Relaxed structures from a DFT study of C at the Σ3 (110) twist grain boundary in bcc Mo

They can include metastable forms and reference structures, such as a clean host or a free molecule. Learned potentials proposed many of the starting structures, and made any amorphous part.

A periodic cell (CMo156), relaxed in r2SCAN with the first 24 atoms held:
157
Lattice="7.7178 5.4573 0 -7.7178 5.4573 0 -1.2939 -1.0299 29.1011" pbc="T T T"
Mo -3.859 4.106 0.008
Mo 3.859 4.106 0.008
Mo -3.859 6.834 0.008
Mo 3.859 6.834 0.008
Mo -1.278 2.285 0.075
Mo 1.276 3.164 0.08
Mo -1.278 5.014 0.075
Mo 6.44 5.014 0.075
Mo -6.442 5.892 0.08
Mo 1.276 5.893 0.08
Mo -1.278 7.742 0.075
Mo 1.276 8.621 0.08
Mo -3.873 1.317 26.81
Mo 1.288 2.204 26.816
Mo -3.873 4.046 26.81
Mo 3.845 4.046 26.81
Mo -6.43 4.932 26.816
Mo 1.288 4.933 26.816
Mo -3.873 6.774 26.81
Mo 1.288 7.661 26.816
Mo -1.293 0.379 26.88
Mo -1.293 3.108 26.88
Mo -1.293 5.836 26.88
Mo -1.293 8.565 26.88
Mo -0.005 1.361 2.282
Mo 2.569 2.275 2.267
Mo -2.579 3.179 2.268
Mo -0.005 4.09 2.28
Mo -5.148 5.004 2.269
Mo 2.57 5.004 2.269
Mo -2.579 5.908 2.267
Mo 5.139 5.908 2.267
Mo -0.005 6.818 2.281
Mo 2.57 7.732 2.267
Mo -2.579 8.637 2.268
Mo -0.005 9.547 2.28
Mo -1.298 2.273 4.492
Mo 1.278 3.178 4.492
Mo -3.869 4.09 4.485
Mo 3.848 4.09 4.485
Mo -1.298 5.002 4.492
Mo 6.42 5.002 4.492
Mo -6.44 5.906 4.492
Mo 1.277 5.906 4.491
Mo -3.869 6.819 4.486
Mo 3.85 6.818 4.487
Mo -1.298 7.731 4.491
Mo 1.278 8.634 4.492
Mo -0.016 1.36 6.717
Mo 2.559 2.269 6.716
Mo -2.59 3.18 6.718
Mo -0.016 4.09 6.717
Mo -5.157 4.997 6.716
Mo 2.561 4.999 6.718
Mo -2.593 5.909 6.715
Mo 5.126 5.907 6.714
Mo -0.016 6.817 6.717
Mo 2.561 7.726 6.716
Mo -2.591 8.638 6.716
Mo -0.016 9.544 6.715
Mo -1.312 2.273 8.936
Mo 1.267 3.179 8.937
Mo -3.876 4.089 8.945
Mo 3.836 4.086 8.948
Mo -1.31 5 8.944
Mo 6.408 4.998 8.942
Mo -6.453 5.902 8.936
Mo 1.268 5.908 8.94
Mo -3.877 6.818 8.947
Mo 3.841 6.819 8.948
Mo -1.314 7.723 8.939
Mo 1.267 8.63 8.939
Mo -0.029 1.367 11.144
Mo -0.038 4.106 11.136
Mo -0.037 9.525 11.131
Mo 2.542 2.269 11.154
Mo -2.599 3.177 11.175
Mo -5.157 4.987 11.159
Mo 2.553 5.001 11.173
Mo -2.604 5.911 11.178
Mo 5.12 5.904 11.164
Mo -0.024 6.817 11.157
Mo 2.555 7.726 11.168
Mo -2.605 8.626 11.174
Mo 1.238 3.189 13.33
Mo -6.535 5.755 13.27
Mo -1.304 2.288 13.367
Mo -3.881 4.079 13.442
Mo 3.86 4.128 13.438
Mo -1.3 5.026 13.372
Mo 6.405 4.99 13.367
Mo 1.265 5.905 13.374
Mo 3.852 6.809 13.444
Mo -1.293 7.745 13.372
Mo 1.266 8.574 13.374
Mo -3.911 6.853 13.462
C 1.925 1.685 14.565
Mo 0.046 1.371 15.665
Mo -2.572 2.237 15.75
Mo -0.009 4.105 15.688
Mo 0.001 6.782 15.684
Mo 0.015 9.51 15.683
Mo -5.131 3.077 15.76
Mo 2.62 3.159 15.809
Mo -2.555 4.938 15.755
Mo 5.155 4.976 15.752
Mo -5.056 5.718 15.838
Mo 2.583 5.865 15.755
Mo -2.558 7.692 15.756
Mo -1.26 0.41 17.948
Mo 1.31 2.227 17.972
Mo -1.262 3.124 17.953
Mo -3.831 4.025 17.989
Mo 3.893 4.062 17.992
Mo -6.427 4.947 17.964
Mo 1.296 4.96 17.956
Mo -1.269 5.86 17.962
Mo -3.839 6.778 17.977
Mo 3.875 6.771 17.968
Mo 1.296 7.684 17.959
Mo -1.267 8.59 17.953
Mo 0.009 1.313 20.174
Mo -2.554 2.219 20.181
Mo -5.134 3.126 20.18
Mo 2.584 3.132 20.183
Mo 0.012 4.039 20.171
Mo -2.556 4.95 20.179
Mo 5.163 4.953 20.178
Mo -5.131 5.854 20.182
Mo 2.582 5.86 20.181
Mo 0.009 6.771 20.173
Mo -2.555 7.681 20.184
Mo 0.008 9.499 20.175
Mo -1.278 0.399 22.412
Mo -3.851 1.31 22.404
Mo 1.289 2.215 22.404
Mo -1.28 3.127 22.41
Mo -3.851 4.038 22.406
Mo 3.867 4.041 22.405
Mo -6.43 4.941 22.404
Mo 1.289 4.944 22.404
Mo -1.279 5.854 22.412
Mo -3.852 6.767 22.404
Mo 1.288 7.671 22.406
Mo -1.281 8.582 22.409
Mo -0.002 1.307 24.623
Mo -2.57 2.21 24.624
Mo -5.146 3.125 24.611
Mo 2.571 3.126 24.611
Mo -7.719 4.036 24.624
Mo -0.002 4.035 24.623
Mo -2.571 4.939 24.623
Mo 5.147 4.938 24.623
Mo -5.146 5.855 24.612
Mo 2.571 5.854 24.613
Mo -0.003 6.764 24.622
Mo -2.57 7.667 24.624

A periodic cell (CMo156), relaxed in r2SCAN with the first 24 atoms held:
157
Lattice="7.7178 5.4573 0 -7.7178 5.4573 0 -1.2939 -1.0299 29.1011" pbc="T T T"
Mo -3.859 4.106 0.008
Mo 3.859 4.106 0.008
Mo -3.859 6.834 0.008
Mo 3.859 6.834 0.008
Mo -1.278 2.285 0.075
Mo 1.276 3.164 0.08
Mo -1.278 5.014 0.075
Mo 6.44 5.014 0.075
Mo -6.442 5.892 0.08
Mo 1.276 5.893 0.08
Mo -1.278 7.742 0.075
Mo 1.276 8.621 0.08
Mo -3.873 1.317 26.81
Mo 1.288 2.204 26.816
Mo -3.873 4.046 26.81
Mo 3.845 4.046 26.81
Mo -6.43 4.932 26.816
Mo 1.288 4.933 26.816
Mo -3.873 6.774 26.81
Mo 1.288 7.661 26.816
Mo -1.293 0.379 26.88
Mo -1.293 3.108 26.88
Mo -1.293 5.836 26.88
Mo -1.293 8.565 26.88
Mo 0.006 1.358 2.282
Mo 2.581 2.273 2.267
Mo -2.568 3.177 2.268
Mo 0.006 4.087 2.28
Mo -5.137 5.002 2.268
Mo 2.58 5.001 2.268
Mo -2.568 5.906 2.268
Mo 5.15 5.905 2.267
Mo 0.006 6.815 2.281
Mo 2.581 7.731 2.267
Mo -2.568 8.635 2.268
Mo 0.006 9.543 2.281
Mo -1.276 2.269 4.492
Mo 1.299 3.173 4.491
Mo -3.847 4.086 4.486
Mo 3.871 4.085 4.485
Mo -1.277 4.997 4.492
Mo 6.441 4.998 4.493
Mo -6.419 5.901 4.49
Mo 1.299 5.902 4.491
Mo -3.848 6.814 4.486
Mo 3.87 6.815 4.487
Mo -1.276 7.726 4.492
Mo 1.299 8.63 4.491
Mo 0.018 1.353 6.718
Mo 2.594 2.261 6.716
Mo -2.559 3.172 6.716
Mo 0.017 4.081 6.717
Mo -5.126 4.99 6.718
Mo 2.592 4.991 6.719
Mo -2.558 5.901 6.716
Mo 5.159 5.902 6.715
Mo 0.018 6.811 6.717
Mo 2.593 7.721 6.716
Mo -2.559 8.631 6.716
Mo 0.018 9.541 6.716
Mo -1.268 2.259 8.94
Mo 1.311 3.167 8.943
Mo -3.836 4.08 8.948
Mo 3.878 4.078 8.945
Mo -1.266 4.988 8.937
Mo 6.451 4.994 8.941
Mo -6.404 5.901 8.939
Mo 1.312 5.895 8.935
Mo -3.84 6.807 8.946
Mo 3.877 6.806 8.947
Mo -1.264 7.722 8.938
Mo 1.31 8.627 8.943
Mo 0.041 4.058 11.132
Mo 0.028 6.798 11.147
Mo 0.035 9.551 11.135
Mo 0.025 1.347 11.156
Mo 2.605 2.251 11.178
Mo -2.553 3.159 11.17
Mo -5.114 4.994 11.174
Mo 2.601 4.985 11.174
Mo -2.542 5.892 11.153
Mo 5.164 5.892 11.168
Mo 2.598 7.715 11.163
Mo -2.559 8.63 11.163
Mo -1.229 4.964 13.315
Mo -1.188 7.856 13.287
Mo -1.264 2.257 13.371
Mo 1.304 3.137 13.373
Mo -3.861 4.015 13.437
Mo 3.882 4.067 13.445
Mo 6.454 5.046 13.369
Mo -6.421 5.877 13.376
Mo 1.308 5.877 13.369
Mo 3.867 6.794 13.442
Mo 1.31 8.633 13.37
Mo -3.805 6.747 13.46
C -1.927 6.434 14.565
Mo -0.007 1.312 15.683
Mo -2.589 2.209 15.749
Mo 0.003 3.991 15.687
Mo -0.05 6.725 15.663
Mo -0.02 9.499 15.686
Mo -5.16 3.097 15.753
Mo 2.546 3.134 15.761
Mo -2.617 4.924 15.791
Mo 5.125 4.997 15.754
Mo -5.163 5.839 15.761
Mo 2.567 5.836 15.755
Mo -2.674 7.825 15.852
Mo 1.256 7.667 17.948
Mo -1.302 0.395 17.96
Mo 1.263 2.217 17.963
Mo -1.302 3.12 17.953
Mo -3.894 4.016 17.987
Mo 3.825 4.053 17.994
Mo -6.455 4.945 17.951
Mo 1.255 4.954 17.953
Mo -1.316 5.851 17.971
Mo -3.882 6.753 17.979
Mo 3.839 6.762 17.967
Mo -1.294 8.59 17.968
Mo -0.018 1.302 20.173
Mo -2.588 2.214 20.181
Mo -5.168 3.121 20.177
Mo 2.549 3.123 20.178
Mo -0.022 4.035 20.171
Mo -2.59 4.942 20.183
Mo 5.128 4.949 20.181
Mo -5.169 5.85 20.184
Mo 2.547 5.856 20.182
Mo -0.018 6.761 20.174
Mo -2.591 7.677 20.184
Mo -0.017 9.491 20.176
Mo -1.3 0.393 22.412
Mo -3.873 1.307 22.404
Mo 1.267 2.211 22.406
Mo -1.3 3.121 22.41
Mo -3.873 4.033 22.404
Mo 3.844 4.037 22.406
Mo -6.449 4.94 22.402
Mo 1.268 4.937 22.404
Mo -1.301 5.849 22.411
Mo -3.873 6.764 22.404
Mo 1.266 7.666 22.405
Mo -1.3 8.581 22.411
Mo -0.013 1.305 24.621
Mo -2.581 2.208 24.624
Mo -5.157 3.124 24.611
Mo 2.56 3.123 24.612
Mo -7.731 4.033 24.626
Mo -0.013 4.034 24.624
Mo -2.581 4.937 24.622
Mo 5.137 4.937 24.622
Mo -5.158 5.852 24.613
Mo 2.56 5.851 24.613
Mo -0.013 6.761 24.623
Mo -2.581 7.666 24.623

A periodic cell (CMo156), relaxed in r2SCAN with the first 24 atoms held:
157
Lattice="7.7178 5.4573 0 -7.7178 5.4573 0 -1.2939 -1.0299 29.1011" pbc="T T T"
Mo -3.859 4.106 0.008
Mo 3.859 4.106 0.008
Mo -3.859 6.834 0.008
Mo 3.859 6.834 0.008
Mo -1.278 2.285 0.075
Mo 1.276 3.164 0.08
Mo -1.278 5.014 0.075
Mo 6.44 5.014 0.075
Mo -6.442 5.892 0.08
Mo 1.276 5.893 0.08
Mo -1.278 7.742 0.075
Mo 1.276 8.621 0.08
Mo -3.873 1.317 26.81
Mo 1.288 2.204 26.816
Mo -3.873 4.046 26.81
Mo 3.845 4.046 26.81
Mo -6.43 4.932 26.816
Mo 1.288 4.933 26.816
Mo -3.873 6.774 26.81
Mo 1.288 7.661 26.816
Mo -1.293 0.379 26.88
Mo -1.293 3.108 26.88
Mo -1.293 5.836 26.88
Mo -1.293 8.565 26.88
Mo 0.001 1.359 2.284
Mo 2.576 2.273 2.272
Mo -2.573 3.177 2.269
Mo 0.001 4.087 2.285
Mo -5.142 5.002 2.269
Mo 2.575 5.002 2.27
Mo -2.573 5.906 2.272
Mo 5.145 5.907 2.272
Mo 0 6.816 2.282
Mo 2.575 7.731 2.272
Mo -2.573 8.635 2.27
Mo 0.001 9.546 2.285
Mo -1.288 2.271 4.498
Mo 1.288 3.174 4.495
Mo -3.859 4.088 4.491
Mo 3.86 4.087 4.492
Mo -1.287 4.999 4.494
Mo 6.43 5.001 4.496
Mo -6.43 5.904 4.497
Mo 1.289 5.902 4.496
Mo -3.859 6.818 4.489
Mo 3.86 6.815 4.489
Mo -1.288 7.729 4.497
Mo 1.287 8.633 4.493
Mo 0.001 1.357 6.726
Mo 2.575 2.267 6.728
Mo -2.575 3.175 6.72
Mo 0 4.083 6.726
Mo -5.142 4.995 6.721
Mo 2.573 4.989 6.724
Mo -2.575 5.909 6.722
Mo 5.144 5.903 6.726
Mo 0 6.814 6.717
Mo 2.576 7.719 6.723
Mo -2.573 8.639 6.723
Mo 0 9.544 6.725
Mo -3.859 4.083 8.934
Mo -1.288 4.999 8.935
Mo -6.431 5.903 8.95
Mo 1.285 5.892 8.948
Mo -3.857 6.82 8.948
Mo 3.856 6.805 8.948
Mo -1.287 7.731 8.948
Mo 1.286 8.624 8.933
Mo -1.289 2.265 8.95
Mo 1.281 3.159 8.96
Mo 3.858 4.083 8.968
Mo 6.435 5.009 8.96
Mo -2.585 3.189 11.131
Mo -5.133 4.971 11.129
Mo -0.002 6.81 11.135
Mo 0 1.353 11.231
Mo 2.584 2.246 11.197
Mo -0.015 4.092 11.169
Mo 2.562 4.966 11.179
Mo -2.577 5.913 11.166
Mo 5.132 5.915 11.197
Mo 2.576 7.705 11.165
Mo -2.564 8.653 11.177
Mo 0.014 9.528 11.165
C -0.001 1.35 13.433
Mo 1.245 3.12 13.388
Mo 6.476 5.041 13.38
Mo -1.252 5.129 13.358
Mo 1.284 5.856 13.379
Mo -3.797 6.846 13.443
Mo 3.798 6.752 13.445
Mo -1.284 7.768 13.377
Mo 1.251 8.493 13.355
Mo -1.565 2.564 13.468
Mo -3.861 4.067 13.475
Mo 3.857 4.073 13.456
Mo -6.149 5.601 13.46
Mo 0 1.322 15.623
Mo -5.158 3.146 15.736
Mo 2.578 3.13 15.749
Mo -0.009 4.063 15.701
Mo -2.565 4.932 15.733
Mo 5.143 4.945 15.739
Mo 0 6.775 15.699
Mo 0.009 9.492 15.698
Mo -2.632 2.204 15.81
Mo 2.568 5.844 15.769
Mo -5.088 5.874 15.817
Mo -2.569 7.688 15.764
Mo -1.282 0.394 17.945
Mo 1.278 2.227 17.945
Mo -1.28 3.118 17.955
Mo -3.859 4.037 17.971
Mo 3.859 4.037 17.966
Mo -6.441 4.959 17.955
Mo 1.281 4.95 17.954
Mo -1.285 5.853 17.953
Mo -3.851 6.773 17.972
Mo 3.851 6.76 17.969
Mo 1.284 7.682 17.952
Mo -1.284 8.584 17.954
Mo -0.004 1.309 20.166
Mo -2.57 2.218 20.174
Mo -5.15 3.126 20.171
Mo 2.569 3.125 20.174
Mo -0.003 4.036 20.168
Mo -2.572 4.946 20.172
Mo 5.145 4.949 20.174
Mo -5.151 5.856 20.173
Mo 2.567 5.854 20.174
Mo -0.004 6.765 20.17
Mo -2.57 7.676 20.175
Mo -0.004 9.494 20.166
Mo -1.289 0.395 22.406
Mo -3.862 1.309 22.401
Mo 1.279 2.212 22.4
Mo -1.29 3.125 22.407
Mo -3.861 4.037 22.401
Mo 3.857 4.037 22.4
Mo -6.438 4.94 22.401
Mo 1.279 4.94 22.4
Mo -1.289 5.852 22.409
Mo -3.861 6.765 22.401
Mo 1.279 7.67 22.402
Mo -1.289 8.582 22.408
Mo -0.007 1.306 24.62
Mo -2.576 2.209 24.621
Mo -5.151 3.124 24.609
Mo 2.566 3.124 24.609
Mo -7.724 4.035 24.621
Mo -0.007 4.034 24.622
Mo -2.576 4.938 24.621
Mo 5.142 4.938 24.62
Mo -5.151 5.853 24.61
Mo 2.566 5.853 24.609
Mo -0.007 6.763 24.62
Mo -2.575 7.667 24.621

A periodic cell (CMo156), relaxed in r2SCAN with the first 24 atoms held:
157
Lattice="7.7178 5.4573 0 -7.7178 5.4573 0 -1.2939 -1.0299 29.1011" pbc="T T T"
Mo -3.859 4.106 0.008
Mo 3.859 4.106 0.008
Mo -3.859 6.834 0.008
Mo 3.859 6.834 0.008
Mo -1.278 2.285 0.075
Mo 1.276 3.164 0.08
Mo -1.278 5.014 0.075
Mo 6.44 5.014 0.075
Mo -6.442 5.892 0.08
Mo 1.276 5.893 0.08
Mo -1.278 7.742 0.075
Mo 1.276 8.621 0.08
Mo -3.873 1.317 26.81
Mo 1.288 2.204 26.816
Mo -3.873 4.046 26.81
Mo 3.845 4.046 26.81
Mo -6.43 4.932 26.816
Mo 1.288 4.933 26.816
Mo -3.873 6.774 26.81
Mo 1.288 7.661 26.816
Mo -1.293 0.379 26.88
Mo -1.293 3.108 26.88
Mo -1.293 5.836 26.88
Mo -1.293 8.565 26.88
Mo 0 1.359 2.284
Mo 2.575 2.274 2.27
Mo -2.574 3.178 2.27
Mo 0.001 4.088 2.283
Mo -5.142 5.003 2.269
Mo 2.576 5.003 2.27
Mo -2.573 5.907 2.269
Mo 5.145 5.907 2.27
Mo 0 6.817 2.283
Mo 2.575 7.731 2.27
Mo -2.573 8.636 2.269
Mo 0.001 9.545 2.283
Mo -1.286 2.271 4.496
Mo 1.289 3.175 4.495
Mo -3.857 4.088 4.49
Mo 3.86 4.088 4.489
Mo -1.287 5 4.496
Mo 6.431 5 4.496
Mo -6.429 5.904 4.495
Mo 1.289 5.903 4.495
Mo -3.858 6.817 4.49
Mo 3.86 6.817 4.491
Mo -1.286 7.728 4.496
Mo 1.289 8.632 4.495
Mo 0 1.356 6.722
Mo 2.577 2.266 6.723
Mo -2.575 3.177 6.721
Mo 0.002 4.085 6.723
Mo -5.142 4.994 6.723
Mo 2.577 4.994 6.722
Mo -2.574 5.905 6.722
Mo 5.144 5.905 6.721
Mo 0.002 6.815 6.722
Mo 2.577 7.723 6.722
Mo -2.573 8.634 6.722
Mo 0.001 9.543 6.723
Mo -1.288 2.266 8.948
Mo 1.288 3.172 8.947
Mo -1.285 4.995 8.947
Mo -6.427 5.902 8.948
Mo 1.291 5.901 8.947
Mo -1.287 7.722 8.948
Mo -3.856 4.084 8.954
Mo 3.86 4.083 8.954
Mo 6.431 4.993 8.952
Mo -3.858 6.812 8.955
Mo 3.861 6.812 8.951
Mo 1.29 8.631 8.951
Mo -0.006 1.361 11.156
Mo 2.58 2.269 11.183
Mo -2.574 3.17 11.172
Mo 0.003 4.083 11.158
Mo -5.136 5.001 11.174
Mo 2.578 4.993 11.173
Mo -2.578 5.894 11.182
Mo 5.145 5.896 11.177
Mo 0.011 6.804 11.153
Mo 2.576 7.724 11.177
Mo -2.579 8.618 11.173
Mo 0.002 9.539 11.156
Mo -6.491 5.911 13.315
Mo -1.223 7.703 13.309
Mo -1.285 2.28 13.358
Mo 1.287 3.171 13.387
Mo -3.863 4.058 13.427
Mo 3.87 4.084 13.43
Mo -1.278 4.992 13.379
Mo 6.421 4.976 13.395
Mo 1.293 5.882 13.362
Mo 3.862 6.802 13.432
Mo 1.299 8.641 13.397
Mo -3.858 6.798 13.505
Mo -0.069 1.372 15.683
Mo -2.578 2.257 15.747
Mo 2.612 3.074 15.748
Mo -0.005 4.046 15.674
Mo -2.617 4.998 15.739
Mo -5.435 5.559 15.659
Mo 0.063 6.726 15.686
C -3.861 6.768 15.694
Mo -2.284 7.972 15.664
Mo -0.006 9.509 15.651
Mo -5.111 2.994 15.773
Mo 5.102 5.078 15.776
Mo 2.57 5.812 15.751
Mo 1.27 2.203 17.933
Mo -1.3 3.154 17.949
Mo 1.291 4.921 17.949
Mo -1.277 5.873 17.932
Mo -3.862 6.765 17.895
Mo -1.286 0.413 17.964
Mo -3.875 4.027 17.958
Mo 3.868 4.047 17.961
Mo -6.449 4.93 17.998
Mo 3.855 6.766 17.992
Mo 1.279 7.663 17.964
Mo -1.278 8.603 18.001
Mo -0.007 1.317 20.174
Mo -2.576 2.227 20.175
Mo -5.15 3.12 20.189
Mo 2.572 3.112 20.165
Mo -0.006 4.036 20.156
Mo -2.58 4.96 20.163
Mo 5.143 4.954 20.19
Mo 2.568 5.845 20.176
Mo -5.149 5.855 20.175
Mo -0.003 6.756 20.174
Mo -2.574 7.675 20.175
Mo -0.005 9.494 20.191
Mo -1.291 0.398 22.409
Mo -3.863 1.308 22.408
Mo 1.28 2.214 22.396
Mo -1.292 3.128 22.408
Mo -3.862 4.038 22.399
Mo 3.855 4.034 22.399
Mo -6.44 4.942 22.402
Mo 1.28 4.935 22.401
Mo -1.292 5.85 22.403
Mo -3.863 6.765 22.398
Mo 1.278 7.665 22.402
Mo -1.29 8.58 22.409
Mo -0.007 1.307 24.623
Mo -2.576 2.21 24.62
Mo -5.151 3.125 24.613
Mo 2.566 3.124 24.611
Mo -7.725 4.034 24.62
Mo -0.008 4.034 24.619
Mo -2.576 4.938 24.622
Mo 5.141 4.937 24.624
Mo -5.152 5.853 24.61
Mo 2.566 5.852 24.609
Mo -0.008 6.762 24.623
Mo -2.577 7.666 24.62

A periodic cell (CMo156), relaxed in r2SCAN with the first 24 atoms held:
157
Lattice="7.7178 5.4573 0 -7.7178 5.4573 0 -1.2939 -1.0299 29.1011" pbc="T T T"
Mo -3.859 4.106 0.008
Mo 3.859 4.106 0.008
Mo -3.859 6.834 0.008
Mo 3.859 6.834 0.008
Mo -1.278 2.285 0.075
Mo 1.276 3.164 0.08
Mo -1.278 5.014 0.075
Mo 6.44 5.014 0.075
Mo -6.442 5.892 0.08
Mo 1.276 5.893 0.08
Mo -1.278 7.742 0.075
Mo 1.276 8.621 0.08
Mo -3.873 1.317 26.81
Mo 1.288 2.204 26.816
Mo -3.873 4.046 26.81
Mo 3.845 4.046 26.81
Mo -6.43 4.932 26.816
Mo 1.288 4.933 26.816
Mo -3.873 6.774 26.81
Mo 1.288 7.661 26.816
Mo -1.293 0.379 26.88
Mo -1.293 3.108 26.88
Mo -1.293 5.836 26.88
Mo -1.293 8.565 26.88
Mo 0.002 1.373 2.28
Mo 2.577 2.288 2.266
Mo -2.572 3.193 2.268
Mo 0.002 4.102 2.279
Mo -5.141 5.017 2.266
Mo 2.576 5.017 2.267
Mo -2.572 5.921 2.267
Mo 5.145 5.921 2.268
Mo 0.002 6.831 2.28
Mo 2.576 7.746 2.266
Mo -2.572 8.65 2.268
Mo 0.002 9.56 2.28
Mo -1.284 2.299 4.491
Mo 1.292 3.203 4.49
Mo -3.856 4.114 4.484
Mo 3.862 4.114 4.485
Mo -1.284 5.027 4.491
Mo 6.434 5.028 4.491
Mo -6.426 5.932 4.489
Mo 1.291 5.931 4.489
Mo -3.855 6.843 4.484
Mo 3.862 6.842 4.485
Mo -1.284 7.757 4.49
Mo 1.291 8.66 4.489
Mo 0.004 1.398 6.715
Mo 2.58 2.307 6.716
Mo -2.57 3.217 6.713
Mo 0.005 4.127 6.714
Mo -5.137 5.035 6.715
Mo 2.58 5.035 6.716
Mo -2.57 5.946 6.712
Mo 5.148 5.946 6.712
Mo 0.004 6.855 6.715
Mo 2.581 7.762 6.715
Mo -2.57 8.676 6.712
Mo 0.004 9.584 6.713
Mo -1.28 2.32 8.941
Mo 1.295 3.227 8.938
Mo -3.851 4.134 8.938
Mo 3.866 4.139 8.944
Mo -1.277 5.048 8.942
Mo 6.438 5.05 8.941
Mo -6.426 5.954 8.933
Mo 1.293 5.952 8.937
Mo -3.851 6.867 8.94
Mo 3.865 6.863 8.943
Mo -1.278 7.779 8.937
Mo 1.294 8.682 8.935
Mo -5.137 5.052 11.143
Mo -2.559 5.967 11.144
Mo 0.007 1.433 11.155
Mo 2.582 2.331 11.156
Mo -2.567 3.231 11.162
Mo 0.012 4.153 11.16
Mo 2.58 5.054 11.171
Mo 5.152 5.962 11.171
Mo 0.013 6.883 11.154
Mo 2.575 7.775 11.158
Mo -2.561 8.697 11.157
Mo 0.007 9.61 11.152
Mo -3.816 4.104 13.332
Mo -6.452 5.98 13.313
Mo -1.261 7.824 13.348
Mo -1.253 2.37 13.386
Mo 1.297 3.252 13.402
Mo 3.869 4.111 13.415
Mo -1.259 5.096 13.354
Mo 6.433 5.101 13.375
Mo 1.289 5.973 13.388
Mo 3.862 6.839 13.416
Mo -3.829 6.874 13.372
Mo 1.294 8.71 13.376
Mo -5.05 5.387 15.402
Mo 0.047 1.228 15.716
Mo -2.57 2.076 15.714
Mo -5.144 2.846 15.716
Mo -0.007 3.981 15.701
Mo -2.536 4.788 15.707
Mo 5.128 4.828 15.73
Mo 2.565 5.663 15.74
Mo -0.022 6.703 15.682
Mo -2.589 7.547 15.698
Mo -0.035 9.402 15.674
Mo 2.568 2.942 15.761
C -5.772 6.612 16.764
Mo -3.879 3.928 17.924
Mo -6.443 4.881 17.901
Mo -1.316 5.78 17.945
Mo -3.918 6.668 17.908
Mo 1.256 7.592 17.95
Mo -1.31 8.505 17.936
Mo -1.316 0.321 17.958
Mo -1.351 3.059 17.967
Mo 3.84 3.951 17.965
Mo 1.251 4.91 17.963
Mo 3.839 6.663 17.956
Mo 1.135 2.316 18.16
Mo -0.048 1.238 20.209
Mo -2.61 2.167 20.18
Mo -5.176 3.078 20.152
Mo 2.561 3.087 20.212
Mo -0.063 4.029 20.22
Mo -2.616 4.906 20.162
Mo 5.125 4.887 20.177
Mo -5.18 5.802 20.176
Mo 2.547 5.805 20.179
Mo -0.034 6.721 20.169
Mo -2.597 7.617 20.17
Mo -0.03 9.435 20.166
Mo -1.312 0.357 22.414
Mo -3.884 1.276 22.401
Mo 1.256 2.182 22.416
Mo -1.315 3.094 22.412
Mo -3.885 4.005 22.398
Mo 3.843 4.003 22.409
Mo -6.454 4.9 22.405
Mo 1.258 4.912 22.412
Mo -1.318 5.829 22.417
Mo -3.878 6.73 22.404
Mo 1.259 7.637 22.401
Mo -1.308 8.548 22.41
Mo -0.018 1.288 24.625
Mo -2.588 2.193 24.624
Mo -5.161 3.105 24.611
Mo 2.556 3.105 24.614
Mo -7.735 4.017 24.623
Mo -0.02 4.02 24.627
Mo -2.587 4.92 24.623
Mo 5.131 4.922 24.621
Mo -5.163 5.833 24.611
Mo 2.555 5.837 24.613
Mo -0.017 6.748 24.624
Mo -2.587 7.649 24.624
